Relaxed structures from a DFT study of an adlayer of atomic N on Pt(111)

They can include metastable forms and reference structures, such as a clean host or a free molecule. Learned potentials proposed many of the starting structures, and made any amorphous part.

A slab (N7Pt76), relaxed in rev-vdW-DF2 with the first 38 atoms held:
83
Lattice="12.1874 0 0 -6.0937 10.5546 0 0 0 22.5" pbc="T T F"
Pt 0 0 6
Pt 4.811 0.555 6
Pt 9.622 1.111 6
Pt 2.245 1.667 6
Pt 7.056 2.222 6
Pt -0.321 2.777 6
Pt 4.49 3.333 6
Pt 9.301 3.889 6
Pt 1.924 4.444 6
Pt 6.735 5 6
Pt -0.641 5.555 6
Pt 4.169 6.111 6
Pt -3.207 6.666 6
Pt 1.604 7.222 6
Pt 6.414 7.777 6
Pt -0.962 8.333 6
Pt 3.849 8.888 6
Pt -3.528 9.444 6
Pt 1.283 9.999 6
Pt 3.207 0.37 8.283
Pt 8.018 0.926 8.283
Pt 0.641 1.481 8.283
Pt 5.452 2.037 8.283
Pt 10.263 2.592 8.283
Pt 2.886 3.148 8.283
Pt 7.697 3.703 8.283
Pt 0.321 4.259 8.283
Pt 5.132 4.814 8.283
Pt -2.245 5.37 8.283
Pt 2.566 5.925 8.283
Pt 7.377 6.481 8.283
Pt 0 7.036 8.283
Pt 4.811 7.592 8.283
Pt -2.566 8.147 8.283
Pt 2.245 8.703 8.283
Pt -5.132 9.258 8.283
Pt -0.321 9.814 8.283
Pt 4.49 10.369 8.283
Pt 1.283 2.969 10.513
Pt -1.6 6.854 10.543
Pt 5.476 9.071 10.516
Pt 2.894 10.198 10.521
Pt 1.633 0.196 10.551
Pt 6.423 0.753 10.552
Pt 11.235 1.293 10.601
Pt 3.869 1.872 10.584
Pt 8.657 2.417 10.604
Pt 6.107 3.509 10.58
Pt -1.281 4.083 10.592
Pt 3.541 4.628 10.589
Pt 8.319 5.175 10.566
Pt 0.943 5.745 10.593
Pt 5.787 6.314 10.563
Pt 3.193 7.376 10.568
Pt -4.14 7.951 10.569
Pt 0.651 8.54 10.557
Pt -1.917 9.629 10.626
Pt 3.876 8.901 12.762
Pt 0.025 0.01 12.913
Pt 4.788 0.489 12.919
Pt 9.761 1.092 12.915
Pt 2.274 1.692 12.884
Pt -0.309 2.759 12.948
Pt 9.29 3.812 12.895
Pt 1.908 4.5 12.899
Pt 6.762 5.024 12.916
Pt 4.14 6.227 12.929
Pt -3.248 6.697 12.919
Pt 1.686 7.282 12.931
Pt 6.415 7.778 12.91
Pt -0.977 8.372 12.941
Pt 1.306 9.971 12.88
Pt 4.456 3.38 12.999
Pt -0.644 5.566 13.018
Pt -3.482 9.464 12.956
Pt 7.069 2.239 13.077
N 8.158 0.827 13.96
N 5.363 1.952 14.034
N 1.318 2.989 13.989
N 5.15 4.969 13.991
N -2.377 5.331 13.976
N 0.081 7.14 14.006
N -5.12 9.252 14

A slab (N7Pt76), relaxed in rev-vdW-DF2 with the first 38 atoms held:
83
Lattice="12.1874 0 0 -6.0937 10.5546 0 0 0 22.5" pbc="T T F"
Pt 0 0 6
Pt 4.811 0.555 6
Pt 9.622 1.111 6
Pt 2.245 1.667 6
Pt 7.056 2.222 6
Pt -0.321 2.777 6
Pt 4.49 3.333 6
Pt 9.301 3.889 6
Pt 1.924 4.444 6
Pt 6.735 5 6
Pt -0.641 5.555 6
Pt 4.169 6.111 6
Pt -3.207 6.666 6
Pt 1.604 7.222 6
Pt 6.414 7.777 6
Pt -0.962 8.333 6
Pt 3.849 8.888 6
Pt -3.528 9.444 6
Pt 1.283 9.999 6
Pt 3.207 0.37 8.283
Pt 8.018 0.926 8.283
Pt 0.641 1.481 8.283
Pt 5.452 2.037 8.283
Pt 10.263 2.592 8.283
Pt 2.886 3.148 8.283
Pt 7.697 3.703 8.283
Pt 0.321 4.259 8.283
Pt 5.132 4.814 8.283
Pt -2.245 5.37 8.283
Pt 2.566 5.925 8.283
Pt 7.377 6.481 8.283
Pt 0 7.036 8.283
Pt 4.811 7.592 8.283
Pt -2.566 8.147 8.283
Pt 2.245 8.703 8.283
Pt -5.132 9.258 8.283
Pt -0.321 9.814 8.283
Pt 4.49 10.369 8.283
Pt 1.585 0.189 10.566
Pt 6.408 0.747 10.552
Pt 11.223 1.283 10.553
Pt 3.855 1.828 10.597
Pt 8.66 2.402 10.631
Pt 1.306 2.974 10.561
Pt 6.117 3.539 10.556
Pt -1.276 4.038 10.559
Pt 3.543 4.615 10.551
Pt 8.349 5.185 10.552
Pt 0.943 5.727 10.552
Pt 5.749 6.304 10.561
Pt -1.624 6.852 10.596
Pt 3.209 7.422 10.551
Pt -4.168 7.941 10.569
Pt 0.643 8.485 10.559
Pt 5.465 9.085 10.593
Pt -1.906 9.636 10.567
Pt 2.855 10.186 10.559
Pt -3.53 9.44 12.781
Pt 9.586 1.146 12.943
Pt 2.347 1.684 12.896
Pt 7.109 2.227 12.939
Pt -0.306 2.776 12.914
Pt 4.512 3.414 12.889
Pt 9.283 3.831 12.939
Pt 1.947 4.393 12.905
Pt 6.731 5.006 12.909
Pt -0.578 5.491 12.893
Pt 4.202 6.146 12.905
Pt 1.551 7.221 12.908
Pt 6.344 7.847 12.9
Pt -0.992 8.233 12.896
Pt 3.763 8.855 12.889
Pt 1.274 9.982 12.909
Pt 4.777 0.54 13.069
Pt -3.194 6.696 13.065
Pt -6.074 10.526 13.059
N 2.568 5.92 13.931
N 0.754 1.557 13.988
N 5.482 2.153 13.992
N -2.155 5.276 13.993
N 7.249 6.529 13.991
N -0.303 9.668 13.996
N 4.368 10.325 13.991

A slab (N9Pt76), relaxed in rev-vdW-DF2 with the first 38 atoms held:
85
Lattice="12.1874 0 0 -6.0937 10.5546 0 0 0 22.5" pbc="T T F"
Pt 0 0 6
Pt 4.811 0.555 6
Pt 9.622 1.111 6
Pt 2.245 1.667 6
Pt 7.056 2.222 6
Pt -0.321 2.777 6
Pt 4.49 3.333 6
Pt 9.301 3.889 6
Pt 1.924 4.444 6
Pt 6.735 5 6
Pt -0.641 5.555 6
Pt 4.169 6.111 6
Pt -3.207 6.666 6
Pt 1.604 7.222 6
Pt 6.414 7.777 6
Pt -0.962 8.333 6
Pt 3.849 8.888 6
Pt -3.528 9.444 6
Pt 1.283 9.999 6
Pt 3.207 0.37 8.283
Pt 8.018 0.926 8.283
Pt 0.641 1.481 8.283
Pt 5.452 2.037 8.283
Pt 10.263 2.592 8.283
Pt 2.886 3.148 8.283
Pt 7.697 3.703 8.283
Pt 0.321 4.259 8.283
Pt 5.132 4.814 8.283
Pt -2.245 5.37 8.283
Pt 2.566 5.925 8.283
Pt 7.377 6.481 8.283
Pt 0 7.036 8.283
Pt 4.811 7.592 8.283
Pt -2.566 8.147 8.283
Pt 2.245 8.703 8.283
Pt -5.132 9.258 8.283
Pt -0.321 9.814 8.283
Pt 4.49 10.369 8.283
Pt 8.659 2.401 10.538
Pt 6.096 3.519 10.536
Pt 3.532 4.592 10.545
Pt 8.343 5.181 10.535
Pt -1.633 6.87 10.545
Pt 2.92 10.2 10.546
Pt 1.602 0.183 10.574
Pt 6.421 0.709 10.569
Pt 11.253 1.299 10.568
Pt 3.838 1.826 10.568
Pt 1.284 2.958 10.632
Pt -1.258 4.096 10.569
Pt 0.976 5.763 10.582
Pt 5.747 6.301 10.572
Pt 3.185 7.404 10.583
Pt -4.183 7.982 10.568
Pt 0.659 8.498 10.586
Pt 5.455 9.07 10.628
Pt -1.926 9.63 10.629
Pt 9.626 1.094 12.903
Pt 7.173 2.231 12.871
Pt 4.483 3.338 12.902
Pt 9.241 3.974 12.868
Pt 1.897 4.425 12.873
Pt 6.694 4.892 12.869
Pt -0.676 5.598 12.867
Pt 4.152 6.052 12.876
Pt -3.195 6.667 12.902
Pt -0.962 8.366 12.877
Pt 3.883 8.864 12.875
Pt 1.341 10.01 12.879
Pt 12.133 0.06 13.02
Pt 4.946 0.518 12.959
Pt 2.333 1.682 13.027
Pt -0.351 2.913 12.969
Pt 6.318 7.673 12.964
Pt -3.552 9.357 13.021
Pt 1.604 7.22 13.469
N 3.317 0.297 14.035
N 0.648 1.603 14.036
N 5.577 2.13 13.951
N 10.122 2.643 13.954
N 7.404 6.32 13.954
N -5.241 9.195 14.033
N 2.688 5.708 14.121
N -0.246 7.033 14.119
N 2.374 8.912 14.118

A slab (N9Pt76), relaxed in rev-vdW-DF2 with the first 38 atoms held:
85
Lattice="12.1874 0 0 -6.0937 10.5546 0 0 0 22.5" pbc="T T F"
Pt 0 0 6
Pt 4.811 0.555 6
Pt 9.622 1.111 6
Pt 2.245 1.667 6
Pt 7.056 2.222 6
Pt -0.321 2.777 6
Pt 4.49 3.333 6
Pt 9.301 3.889 6
Pt 1.924 4.444 6
Pt 6.735 5 6
Pt -0.641 5.555 6
Pt 4.169 6.111 6
Pt -3.207 6.666 6
Pt 1.604 7.222 6
Pt 6.414 7.777 6
Pt -0.962 8.333 6
Pt 3.849 8.888 6
Pt -3.528 9.444 6
Pt 1.283 9.999 6
Pt 3.207 0.37 8.283
Pt 8.018 0.926 8.283
Pt 0.641 1.481 8.283
Pt 5.452 2.037 8.283
Pt 10.263 2.592 8.283
Pt 2.886 3.148 8.283
Pt 7.697 3.703 8.283
Pt 0.321 4.259 8.283
Pt 5.132 4.814 8.283
Pt -2.245 5.37 8.283
Pt 2.566 5.925 8.283
Pt 7.377 6.481 8.283
Pt 0 7.036 8.283
Pt 4.811 7.592 8.283
Pt -2.566 8.147 8.283
Pt 2.245 8.703 8.283
Pt -5.132 9.258 8.283
Pt -0.321 9.814 8.283
Pt 4.49 10.369 8.283
Pt 8.664 2.428 10.537
Pt -1.247 4.069 10.54
Pt 3.531 4.614 10.53
Pt 8.353 5.188 10.54
Pt 3.197 7.412 10.53
Pt 1.576 0.187 10.57
Pt 6.404 0.709 10.584
Pt 11.198 1.276 10.58
Pt 3.829 1.817 10.584
Pt 1.302 2.964 10.566
Pt 6.096 3.504 10.582
Pt 0.981 5.75 10.61
Pt 5.757 6.3 10.576
Pt -1.61 6.856 10.598
Pt -4.184 7.933 10.57
Pt 0.636 8.528 10.628
Pt 5.439 9.068 10.616
Pt -1.971 9.602 10.554
Pt 2.844 10.184 10.572
Pt 4.735 0.554 12.862
Pt 9.593 1.142 12.862
Pt 7.034 2.251 12.881
Pt -0.353 2.837 12.866
Pt 4.582 3.295 12.876
Pt 9.315 3.854 12.886
Pt 6.733 4.907 12.889
Pt -0.54 5.565 12.867
Pt 4.188 6.068 12.854
Pt -1.025 8.287 12.903
Pt 3.802 8.907 12.861
Pt -3.579 9.385 12.91
Pt 2.208 1.548 13.034
Pt 1.927 4.363 13.001
Pt 1.55 7.262 12.962
Pt 6.307 7.702 12.977
Pt 5.958 10.542 12.972
Pt -3.229 6.652 13.066
Pt 1.198 10.067 13.412
N 0.484 1.544 14.018
N 3.039 3.049 13.999
N -2.118 5.278 13.959
N 2.626 5.921 13.968
N -5.159 9.231 14.008
N 8.091 1.172 14.117
N 7.27 6.343 14.055
N 2.369 8.666 14.136
N -0.629 9.782 14.094

A slab (N9Pt76), relaxed in rev-vdW-DF2 with the first 38 atoms held:
85
Lattice="12.1874 0 0 -6.0937 10.5546 0 0 0 22.5" pbc="T T F"
Pt 0 0 6
Pt 4.811 0.555 6
Pt 9.622 1.111 6
Pt 2.245 1.667 6
Pt 7.056 2.222 6
Pt -0.321 2.777 6
Pt 4.49 3.333 6
Pt 9.301 3.889 6
Pt 1.924 4.444 6
Pt 6.735 5 6
Pt -0.641 5.555 6
Pt 4.169 6.111 6
Pt -3.207 6.666 6
Pt 1.604 7.222 6
Pt 6.414 7.777 6
Pt -0.962 8.333 6
Pt 3.849 8.888 6
Pt -3.528 9.444 6
Pt 1.283 9.999 6
Pt 3.207 0.37 8.283
Pt 8.018 0.926 8.283
Pt 0.641 1.481 8.283
Pt 5.452 2.037 8.283
Pt 10.263 2.592 8.283
Pt 2.886 3.148 8.283
Pt 7.697 3.703 8.283
Pt 0.321 4.259 8.283
Pt 5.132 4.814 8.283
Pt -2.245 5.37 8.283
Pt 2.566 5.925 8.283
Pt 7.377 6.481 8.283
Pt 0 7.036 8.283
Pt 4.811 7.592 8.283
Pt -2.566 8.147 8.283
Pt 2.245 8.703 8.283
Pt -5.132 9.258 8.283
Pt -0.321 9.814 8.283
Pt 4.49 10.369 8.283
Pt 11.236 1.274 10.536
Pt 1.305 2.968 10.535
Pt 6.109 3.5 10.531
Pt 0.947 5.729 10.541
Pt 1.6 0.154 10.581
Pt 6.428 0.732 10.574
Pt 3.85 1.81 10.572
Pt 8.658 2.395 10.611
Pt -1.286 4.036 10.582
Pt 3.555 4.626 10.576
Pt 8.36 5.182 10.569
Pt 5.778 6.269 10.601
Pt -1.606 6.856 10.573
Pt 3.237 7.401 10.575
Pt -4.172 7.932 10.59
Pt 0.647 8.481 10.596
Pt 5.464 9.075 10.584
Pt -1.898 9.618 10.577
Pt 2.887 10.147 10.58
Pt 9.604 1.121 12.858
Pt 2.312 1.671 12.858
Pt -0.312 2.768 12.875
Pt 4.46 3.331 12.851
Pt 1.902 4.356 12.874
Pt 6.718 4.97 12.894
Pt -0.557 5.512 12.894
Pt 1.614 7.196 12.895
Pt 6.483 7.763 12.892
Pt -3.561 9.487 12.877
Pt 1.373 9.957 12.879
Pt 4.765 0.456 13.024
Pt 7.038 2.109 13.002
Pt 9.351 3.796 12.975
Pt 4.194 6.007 13.036
Pt -3.254 6.574 13.01
Pt -0.944 8.202 13.022
Pt 3.836 8.8 13.037
Pt 6.109 10.51 13.063
N 0.733 1.556 13.978
N 5.319 2.059 14.014
N 7.657 3.694 14
N -2.103 5.295 14.018
N 2.456 5.829 13.995
N 4.96 7.507 14.049
N -2.684 8.18 13.985
N -0.172 9.712 14.002
N 4.382 10.414 14.029

A slab (N9Pt76), relaxed in rev-vdW-DF2 with the first 38 atoms held:
85
Lattice="12.1874 0 0 -6.0937 10.5546 0 0 0 22.5" pbc="T T F"
Pt 0 0 6
Pt 4.811 0.555 6
Pt 9.622 1.111 6
Pt 2.245 1.667 6
Pt 7.056 2.222 6
Pt -0.321 2.777 6
Pt 4.49 3.333 6
Pt 9.301 3.889 6
Pt 1.924 4.444 6
Pt 6.735 5 6
Pt -0.641 5.555 6
Pt 4.169 6.111 6
Pt -3.207 6.666 6
Pt 1.604 7.222 6
Pt 6.414 7.777 6
Pt -0.962 8.333 6
Pt 3.849 8.888 6
Pt -3.528 9.444 6
Pt 1.283 9.999 6
Pt 3.207 0.37 8.283
Pt 8.018 0.926 8.283
Pt 0.641 1.481 8.283
Pt 5.452 2.037 8.283
Pt 10.263 2.592 8.283
Pt 2.886 3.148 8.283
Pt 7.697 3.703 8.283
Pt 0.321 4.259 8.283
Pt 5.132 4.814 8.283
Pt -2.245 5.37 8.283
Pt 2.566 5.925 8.283
Pt 7.377 6.481 8.283
Pt 0 7.036 8.283
Pt 4.811 7.592 8.283
Pt -2.566 8.147 8.283
Pt 2.245 8.703 8.283
Pt -5.132 9.258 8.283
Pt -0.321 9.814 8.283
Pt 4.49 10.369 8.283
Pt 11.218 1.287 10.521
Pt 1.3 2.97 10.541
Pt 6.086 3.495 10.531
Pt 5.448 9.044 10.53
Pt 1.599 0.145 10.582
Pt 6.417 0.734 10.576
Pt 3.835 1.812 10.578
Pt 8.641 2.396 10.617
Pt -1.299 4.053 10.569
Pt 3.519 4.626 10.615
Pt 8.351 5.176 10.569
Pt 0.962 5.723 10.576
Pt 5.766 6.247 10.586
Pt -1.603 6.854 10.564
Pt 3.226 7.402 10.57
Pt -4.172 7.919 10.583
Pt 0.64 8.487 10.592
Pt -1.901 9.619 10.573
Pt 2.88 10.15 10.582
Pt -0.334 2.716 12.84
Pt 9.611 1.119 12.863
Pt 2.19 1.574 12.913
Pt 4.404 3.326 12.857
Pt 6.704 4.961 12.882
Pt -0.544 5.526 12.883
Pt 1.626 7.228 12.877
Pt 6.479 7.744 12.868
Pt -3.578 9.459 12.89
Pt 1.37 9.984 12.884
Pt 6.11 10.502 12.882
Pt 4.726 0.477 13.023
Pt 7.01 2.123 12.997
Pt 9.358 3.782 12.989
Pt 4.189 6.023 13.001
Pt -3.251 6.561 13.001
Pt -0.956 8.212 13.011
Pt 1.871 4.329 13.124
Pt 3.857 8.853 13.054
N 5.294 2.07 14.018
N 7.653 3.698 13.996
N -2.093 5.291 14.008
N 2.487 5.939 14.043
N 4.959 7.521 14.032
N -2.687 8.161 13.994
N -0.192 9.733 13.977
N 4.523 10.466 14.006
N 1.186 2.763 14.085

A slab (N12Pt76), relaxed in rev-vdW-DF2 with the first 38 atoms held:
88
Lattice="12.1874 0 0 -6.0937 10.5546 0 0 0 22.5" pbc="T T F"
Pt 0 0 6
Pt 4.811 0.555 6
Pt 9.622 1.111 6
Pt 2.245 1.667 6
Pt 7.056 2.222 6
Pt -0.321 2.777 6
Pt 4.49 3.333 6
Pt 9.301 3.889 6
Pt 1.924 4.444 6
Pt 6.735 5 6
Pt -0.641 5.555 6
Pt 4.169 6.111 6
Pt -3.207 6.666 6
Pt 1.604 7.222 6
Pt 6.414 7.777 6
Pt -0.962 8.333 6
Pt 3.849 8.888 6
Pt -3.528 9.444 6
Pt 1.283 9.999 6
Pt 3.207 0.37 8.283
Pt 8.018 0.926 8.283
Pt 0.641 1.481 8.283
Pt 5.452 2.037 8.283
Pt 10.263 2.592 8.283
Pt 2.886 3.148 8.283
Pt 7.697 3.703 8.283
Pt 0.321 4.259 8.283
Pt 5.132 4.814 8.283
Pt -2.245 5.37 8.283
Pt 2.566 5.925 8.283
Pt 7.377 6.481 8.283
Pt 0 7.036 8.283
Pt 4.811 7.592 8.283
Pt -2.566 8.147 8.283
Pt 2.245 8.703 8.283
Pt -5.132 9.258 8.283
Pt -0.321 9.814 8.283
Pt 4.49 10.369 8.283
Pt 3.546 4.604 10.541
Pt -1.631 6.854 10.541
Pt 2.904 10.208 10.542
Pt 1.603 0.188 10.556
Pt 6.424 0.722 10.576
Pt 11.237 1.306 10.583
Pt 3.852 1.84 10.585
Pt 8.673 2.427 10.58
Pt 1.297 2.965 10.594
Pt 6.111 3.501 10.58
Pt -1.266 4.097 10.575
Pt 8.318 5.183 10.58
Pt 0.958 5.769 10.592
Pt 5.756 6.299 10.576
Pt 3.192 7.386 10.591
Pt -4.179 7.97 10.585
Pt 0.67 8.515 10.594
Pt 5.449 9.083 10.595
Pt -1.929 9.62 10.593
Pt 1.937 4.405 12.835
Pt -1.002 8.343 12.835
Pt 3.88 8.915 12.837
Pt 4.896 0.452 12.911
Pt 9.694 1.089 12.941
Pt 7.114 2.24 12.945
Pt -0.272 2.903 12.914
Pt 4.436 3.278 12.943
Pt 9.254 3.925 12.942
Pt 6.727 4.936 12.944
Pt -0.603 5.57 12.918
Pt 4.139 6.134 12.922
Pt -3.226 6.74 12.946
Pt 6.283 7.749 12.915
Pt 1.278 9.958 12.922
Pt -0.027 0.095 13.003
Pt 2.34 1.641 13.011
Pt -3.598 9.373 13.003
Pt 1.606 7.221 13.229
N 8.064 0.9 14.012
N 5.471 1.991 13.995
N 10.291 2.627 13.993
N 5.089 4.784 14.009
N -2.246 5.418 14.007
N 7.332 6.481 13.999
N 3.304 0.257 14.055
N 0.687 1.616 14.056
N 2.557 5.741 14.093
N -0.153 7.135 14.09
N 2.41 8.785 14.093
N -5.275 9.229 14.05

A slab (N12Pt76), relaxed in rev-vdW-DF2 with the first 38 atoms held:
88
Lattice="12.1874 0 0 -6.0937 10.5546 0 0 0 22.5" pbc="T T F"
Pt 0 0 6
Pt 4.811 0.555 6
Pt 9.622 1.111 6
Pt 2.245 1.667 6
Pt 7.056 2.222 6
Pt -0.321 2.777 6
Pt 4.49 3.333 6
Pt 9.301 3.889 6
Pt 1.924 4.444 6
Pt 6.735 5 6
Pt -0.641 5.555 6
Pt 4.169 6.111 6
Pt -3.207 6.666 6
Pt 1.604 7.222 6
Pt 6.414 7.777 6
Pt -0.962 8.333 6
Pt 3.849 8.888 6
Pt -3.528 9.444 6
Pt 1.283 9.999 6
Pt 3.207 0.37 8.283
Pt 8.018 0.926 8.283
Pt 0.641 1.481 8.283
Pt 5.452 2.037 8.283
Pt 10.263 2.592 8.283
Pt 2.886 3.148 8.283
Pt 7.697 3.703 8.283
Pt 0.321 4.259 8.283
Pt 5.132 4.814 8.283
Pt -2.245 5.37 8.283
Pt 2.566 5.925 8.283
Pt 7.377 6.481 8.283
Pt 0 7.036 8.283
Pt 4.811 7.592 8.283
Pt -2.566 8.147 8.283
Pt 2.245 8.703 8.283
Pt -5.132 9.258 8.283
Pt -0.321 9.814 8.283
Pt 4.49 10.369 8.283
Pt 1.612 0.204 10.51
Pt 6.081 3.499 10.537
Pt 5.736 6.292 10.541
Pt -1.582 6.819 10.542
Pt -4.17 7.96 10.534
Pt -1.893 9.622 10.545
Pt 6.408 0.731 10.572
Pt 11.22 1.336 10.567
Pt 3.84 1.867 10.591
Pt 8.661 2.42 10.587
Pt 1.28 2.973 10.636
Pt 3.517 4.639 10.634
Pt 8.335 5.158 10.553
Pt 0.958 5.748 10.646
Pt 0.683 8.499 10.571
Pt 5.436 9.093 10.552
Pt 2.905 10.173 10.575
Pt -1.256 4.084 10.655
Pt 3.2 7.382 10.657
Pt 6.774 5.027 12.816
Pt -3.267 6.721 12.806
Pt 6.493 7.79 12.804
Pt -1.018 8.334 12.795
Pt -3.551 9.364 12.832
Pt -6.059 10.498 12.816
Pt 9.661 1.051 12.871
Pt 7.05 2.297 12.92
Pt 4.431 3.342 12.944
Pt 1.949 4.424 12.923
Pt 1.212 9.993 12.861
Pt 4.848 0.475 12.986
Pt 2.318 1.622 12.97
Pt 9.232 3.889 13.025
Pt 3.908 8.951 13.025
Pt -0.316 2.75 13.098
Pt 4.256 6.205 13.206
Pt 1.608 7.216 13.163
Pt -0.734 5.558 13.255
N 8.008 0.935 13.938
N 3.204 0.157 14.021
N 0.665 1.299 14.025
N 5.439 2.035 14.011
N 5.311 4.772 14.04
N 10.181 2.522 14.078
N -2.528 5.493 14.102
N -0.146 7.235 14.117
N 5.071 7.767 14.114
N 2.252 8.829 14.077
N 0.403 4.231 14.178
N 2.585 5.84 14.184

A slab (N12Pt76), relaxed in rev-vdW-DF2 with the first 38 atoms held:
88
Lattice="12.1874 0 0 -6.0937 10.5546 0 0 0 22.5" pbc="T T F"
Pt 0 0 6
Pt 4.811 0.555 6
Pt 9.622 1.111 6
Pt 2.245 1.667 6
Pt 7.056 2.222 6
Pt -0.321 2.777 6
Pt 4.49 3.333 6
Pt 9.301 3.889 6
Pt 1.924 4.444 6
Pt 6.735 5 6
Pt -0.641 5.555 6
Pt 4.169 6.111 6
Pt -3.207 6.666 6
Pt 1.604 7.222 6
Pt 6.414 7.777 6
Pt -0.962 8.333 6
Pt 3.849 8.888 6
Pt -3.528 9.444 6
Pt 1.283 9.999 6
Pt 3.207 0.37 8.283
Pt 8.018 0.926 8.283
Pt 0.641 1.481 8.283
Pt 5.452 2.037 8.283
Pt 10.263 2.592 8.283
Pt 2.886 3.148 8.283
Pt 7.697 3.703 8.283
Pt 0.321 4.259 8.283
Pt 5.132 4.814 8.283
Pt -2.245 5.37 8.283
Pt 2.566 5.925 8.283
Pt 7.377 6.481 8.283
Pt 0 7.036 8.283
Pt 4.811 7.592 8.283
Pt -2.566 8.147 8.283
Pt 2.245 8.703 8.283
Pt -5.132 9.258 8.283
Pt -0.321 9.814 8.283
Pt 4.49 10.369 8.283
Pt 1.615 0.202 10.513
Pt 11.22 1.315 10.545
Pt -1.607 6.842 10.531
Pt -1.881 9.628 10.549
Pt 6.422 0.748 10.579
Pt 3.861 1.867 10.586
Pt 8.66 2.432 10.581
Pt 1.304 2.969 10.601
Pt 6.108 3.546 10.585
Pt -1.256 4.074 10.585
Pt 3.562 4.645 10.591
Pt 8.328 5.185 10.582
Pt 0.976 5.761 10.587
Pt 5.756 6.307 10.592
Pt -4.173 7.968 10.566
Pt 0.69 8.511 10.572
Pt 5.448 9.084 10.6
Pt 2.911 10.19 10.58
Pt 3.213 7.386 10.651
Pt 1.97 4.409 12.83
Pt -0.973 8.337 12.823
Pt -3.53 9.41 12.801
Pt 0.037 0.026 12.859
Pt 9.707 1.101 12.928
Pt 7.072 2.317 12.919
Pt 4.447 3.324 12.913
Pt -0.592 5.503 12.904
Pt -3.143 6.754 12.898
Pt 6.444 7.885 12.911
Pt 1.23 10.005 12.875
Pt 4.864 0.473 12.981
Pt 2.345 1.645 12.995
Pt -0.231 2.834 12.982
Pt 9.268 3.911 12.953
Pt 6.786 5.06 13.018
Pt 3.861 8.972 12.977
Pt 1.627 7.224 13.161
Pt 4.225 6.197 13.292
N 8.044 0.955 13.937
N 3.223 0.178 14.034
N 0.678 1.423 14.03
N 5.462 2.027 14.007
N 10.308 2.61 14.011
N -2.227 5.41 14.008
N 7.461 6.617 14.043
N -0.127 7.089 14.029
N 5.192 4.711 14.115
N 2.494 5.733 14.147
N 2.238 8.83 14.104
N 4.921 7.818 14.177

A slab (N12Pt76), relaxed in rev-vdW-DF2 with the first 38 atoms held:
88
Lattice="12.1874 0 0 -6.0937 10.5546 0 0 0 22.5" pbc="T T F"
Pt 0 0 6
Pt 4.811 0.555 6
Pt 9.622 1.111 6
Pt 2.245 1.667 6
Pt 7.056 2.222 6
Pt -0.321 2.777 6
Pt 4.49 3.333 6
Pt 9.301 3.889 6
Pt 1.924 4.444 6
Pt 6.735 5 6
Pt -0.641 5.555 6
Pt 4.169 6.111 6
Pt -3.207 6.666 6
Pt 1.604 7.222 6
Pt 6.414 7.777 6
Pt -0.962 8.333 6
Pt 3.849 8.888 6
Pt -3.528 9.444 6
Pt 1.283 9.999 6
Pt 3.207 0.37 8.283
Pt 8.018 0.926 8.283
Pt 0.641 1.481 8.283
Pt 5.452 2.037 8.283
Pt 10.263 2.592 8.283
Pt 2.886 3.148 8.283
Pt 7.697 3.703 8.283
Pt 0.321 4.259 8.283
Pt 5.132 4.814 8.283
Pt -2.245 5.37 8.283
Pt 2.566 5.925 8.283
Pt 7.377 6.481 8.283
Pt 0 7.036 8.283
Pt 4.811 7.592 8.283
Pt -2.566 8.147 8.283
Pt 2.245 8.703 8.283
Pt -5.132 9.258 8.283
Pt -0.321 9.814 8.283
Pt 4.49 10.369 8.283
Pt 1.595 0.202 10.506
Pt 11.197 1.311 10.543
Pt 0.967 5.758 10.546
Pt -1.604 6.889 10.543
Pt -1.905 9.667 10.546
Pt 6.413 0.75 10.636
Pt 3.868 1.862 10.619
Pt 8.647 2.441 10.602
Pt 1.289 2.971 10.577
Pt 6.118 3.54 10.598
Pt -1.283 4.075 10.551
Pt 3.568 4.642 10.574
Pt 8.333 5.2 10.592
Pt 5.765 6.3 10.601
Pt 3.234 7.394 10.584
Pt -4.179 7.976 10.581
Pt 0.691 8.534 10.574
Pt 5.444 9.081 10.595
Pt 2.879 10.203 10.615
Pt 12.174 0.007 12.848
Pt 1.942 4.408 12.804
Pt -0.561 5.568 12.829
Pt -0.954 8.32 12.794
Pt -3.554 9.451 12.808
Pt 9.682 1.129 12.907
Pt 2.26 1.701 12.921
Pt 4.442 3.374 12.877
Pt -3.139 6.804 12.913
Pt 1.558 7.188 12.931
Pt 6.418 7.864 12.944
Pt 3.842 8.952 12.928
Pt 7.076 2.326 12.978
Pt -0.284 2.868 12.975
Pt 9.29 4.012 13.005
Pt 6.783 5.084 13.044
Pt 1.247 10.04 13.085
Pt 4.781 0.556 13.195
Pt 4.148 6.186 13.37
N 0.611 1.43 13.995
N 10.273 2.652 14.022
N -2.084 5.531 14.002
N 3.048 0.258 14.073
N 8.092 1.024 14.056
N 5.45 2.162 14.089
N 5.181 4.737 14.147
N 2.357 5.783 14.107
N 7.474 6.627 14.075
N 2.236 8.659 14.069
N -0.405 9.62 14.118
N 4.878 7.82 14.19
